Relaxed point defects in Tl3BO3 (P63/m)

Each is one defect in a periodic cell, named by the atoms that it adds and removes. Nearby atoms may have rearranged, and its site needn't be the most stable one. Unless it was free, the lattice is the bulk crystal's, which may come from another functional.

One interstitial H atom (B8HO24Tl24, charge +1), loosely relaxed in r2SCAN+rVV10:
57
Lattice="4.6136 -7.991 -3.6638 4.6136 7.991 -3.6638 9.2272 0 7.3277" pbc="T T T"
Tl 7.465 -2.279 -4.62
O 5.785 3.374 -4.57
Tl 8.101 2.668 -4.539
O 4.425 -1.282 -2.897
Tl 6.769 -5.839 -2.826
Tl 10.366 -2.884 -2.766
Tl 6.166 0.451 -2.764
Tl 11.163 2.454 -2.784
O 8.149 4.482 -2.759
Tl 5.783 5.107 -2.772
O 3.471 -3.484 -2.62
B 4.499 -2.605 -2.621
O 5.82 -3.088 -2.304
H 5.834 -3.756 -1.604
O 9.153 -6.656 -1.028
B 9.181 -5.268 -0.979
O 7.985 -4.559 -1.038
Tl 2.888 -0.487 -0.968
Tl 12.118 -0.47 -0.951
O 13.86 1.265 -0.953
B 4.618 2.67 -0.96
O 3.405 3.348 -0.951
O 12.652 3.342 -0.969
O 5.807 3.37 -0.981
O 10.39 -4.602 -0.904
O 4.61 1.285 -0.923
Tl 8.178 2.749 -0.911
B 13.851 2.65 -0.937
Tl 7.534 7.45 -0.893
Tl 7.721 -2.09 -0.712
O 5.918 -3.171 0.805
Tl 10.771 -7.477 0.851
B 4.632 -2.656 0.86
O 4.426 -1.283 0.866
O 13.631 -1.31 0.893
Tl 15.36 0.409 0.876
Tl 6.123 0.473 0.912
Tl 11.152 2.383 0.865
O 8.114 4.522 0.917
O 10.504 4.75 0.923
B 9.243 5.325 0.909
O 9.111 6.706 0.883
O 12.777 -3.554 0.992
O 15.145 -3.175 0.985
Tl 10.457 -2.903 0.962
B 13.851 -2.674 0.957
Tl 12.074 -0.412 2.694
O 13.87 1.268 2.74
Tl 8.163 2.742 2.722
B 13.828 2.651 2.737
O 12.614 3.316 2.707
Tl 11.991 5.7 2.721
Tl 12.803 -5.295 2.805
O 10.439 -4.648 2.774
Tl 7.366 -2.285 2.76
Tl 11.115 2.444 4.544
Tl 10.302 -2.89 4.57

One interstitial H atom (B8HO24Tl24, charge -1), relaxed in r2SCAN+rVV10:
57
Lattice="4.6136 -7.991 -3.6638 4.6136 7.991 -3.6638 9.2272 0 7.3277" pbc="T T T"
Tl 7.176 -2.406 -4.565
O 5.756 3.455 -4.564
Tl 12.202 -0.454 -4.544
Tl 8.16 2.886 -4.524
B 4.618 -2.664 -2.926
Tl 6.461 -5.638 -2.714
Tl 10.268 -2.791 -2.746
Tl 6.255 0.43 -2.71
Tl 11.096 2.335 -2.723
Tl 5.643 5.196 -2.717
O 3.431 -3.435 -2.56
O 8.028 4.602 -2.624
O 5.873 -3.317 -2.549
O 4.544 -1.255 -2.537
O 3.313 3.244 -0.97
O 9.314 -6.704 -0.881
B 9.21 -5.322 -0.899
O 7.966 -4.719 -0.88
O 10.357 -4.545 -0.943
Tl 7.23 -2.343 -0.87
Tl 3.015 -0.546 -0.87
Tl 12.25 -0.461 -0.919
O 4.683 1.275 -0.89
O 13.969 1.31 -0.936
B 4.565 2.653 -0.914
B 13.859 2.691 -0.943
Tl 8.091 2.808 -0.888
O 12.605 3.278 -0.911
O 5.706 3.441 -0.889
O 12.681 -3.366 0.743
O 13.873 -1.283 0.738
O 15.082 -3.357 0.763
B 13.879 -2.669 0.77
Tl 10.889 -7.514 0.917
Tl 10.296 -2.756 0.87
Tl 6.239 0.476 0.93
Tl 15.569 0.495 0.863
Tl 11.112 2.303 0.904
O 8.054 4.589 0.923
O 10.454 4.681 0.92
B 9.227 5.325 0.919
O 9.17 6.709 0.914
O 5.812 -3.309 1.038
B 4.59 -2.659 1.037
O 4.544 -1.276 1.038
O 10.384 -4.513 2.682
O 14.008 1.262 2.685
B 13.866 2.641 2.718
Tl 8.127 2.821 2.732
O 12.601 3.209 2.705
Tl 11.973 5.595 2.718
Tl 12.795 -5.005 2.759
Tl 7.353 -2.357 2.773
Tl 12.368 -0.575 2.764
H 13.86 -2.648 3.068
Tl 11.115 2.262 4.544
Tl 10.365 -2.788 4.583

One interstitial H atom (B8HO24Tl24, atomic moments summing to 0.4 μB), loosely relaxed in r2SCAN+rVV10:
57
Lattice="4.6136 -7.991 -3.6638 4.6136 7.991 -3.6638 9.2272 0 7.3277" pbc="T T T"
Tl 7.562 -2.304 -4.615
Tl 8.146 2.671 -4.608
O 4.288 -1.116 -2.871
Tl 10.425 -2.878 -2.752
Tl 6.138 0.463 -2.771
Tl 11.129 2.459 -2.799
Tl 5.842 5.084 -2.78
Tl 6.585 -5.981 -2.727
O 3.472 -3.394 -2.745
B 4.445 -2.453 -2.741
O 8.198 4.405 -2.739
O 5.803 -2.874 -2.566
H 5.826 -3.84 -2.41
O 8.015 -4.687 -1.002
O 12.634 3.32 -0.975
O 9.284 -6.723 -0.894
B 9.238 -5.337 -0.938
O 10.418 -4.61 -0.923
Tl 2.793 -0.449 -0.85
Tl 12.115 -0.409 -0.924
O 4.641 1.25 -0.94
O 13.897 1.28 -0.914
B 4.591 2.635 -0.9
Tl 8.139 2.684 -0.908
B 13.854 2.665 -0.924
O 5.767 3.369 -0.934
Tl 7.551 7.484 -0.897
O 3.363 3.278 -0.83
Tl 7.644 -2.26 -0.747
Tl 10.82 -7.534 0.919
O 5.953 -3.174 0.93
Tl 10.497 -2.896 0.945
B 4.652 -2.7 0.906
O 4.411 -1.336 0.876
O 13.59 -1.321 0.932
Tl 6.13 0.391 0.906
Tl 15.351 0.377 0.924
Tl 11.109 2.452 0.882
O 8.18 4.482 0.93
O 12.806 -3.592 0.979
O 15.159 -3.145 1.007
B 13.852 -2.678 0.974
O 10.557 4.824 0.97
B 9.269 5.338 0.952
O 9.085 6.712 0.954
Tl 11.998 -0.311 2.681
O 13.857 1.304 2.72
B 13.812 2.687 2.72
O 14.99 3.418 2.688
Tl 12.774 -5.301 2.828
O 10.42 -4.599 2.773
Tl 7.45 -2.277 2.786
Tl 8.157 2.69 2.751
O 12.587 3.333 2.76
Tl 12.051 5.724 2.782
Tl 10.329 -2.799 4.585
Tl 11.107 2.467 4.617
